Relaxed structures: bilayer FeCl2

The layers stand free in vacuum.

One layer alone (2 Cl and 1 Fe atoms), relaxed in r2SCAN+rVV10:
3
Lattice="3.5078 0 0 -1.7539 3.0925 0 0 0 22.68" pbc="T T F"
Cl 1.754 1.101 12.88
Fe 0 0.081 14.263
Cl 0 2.154 15.648
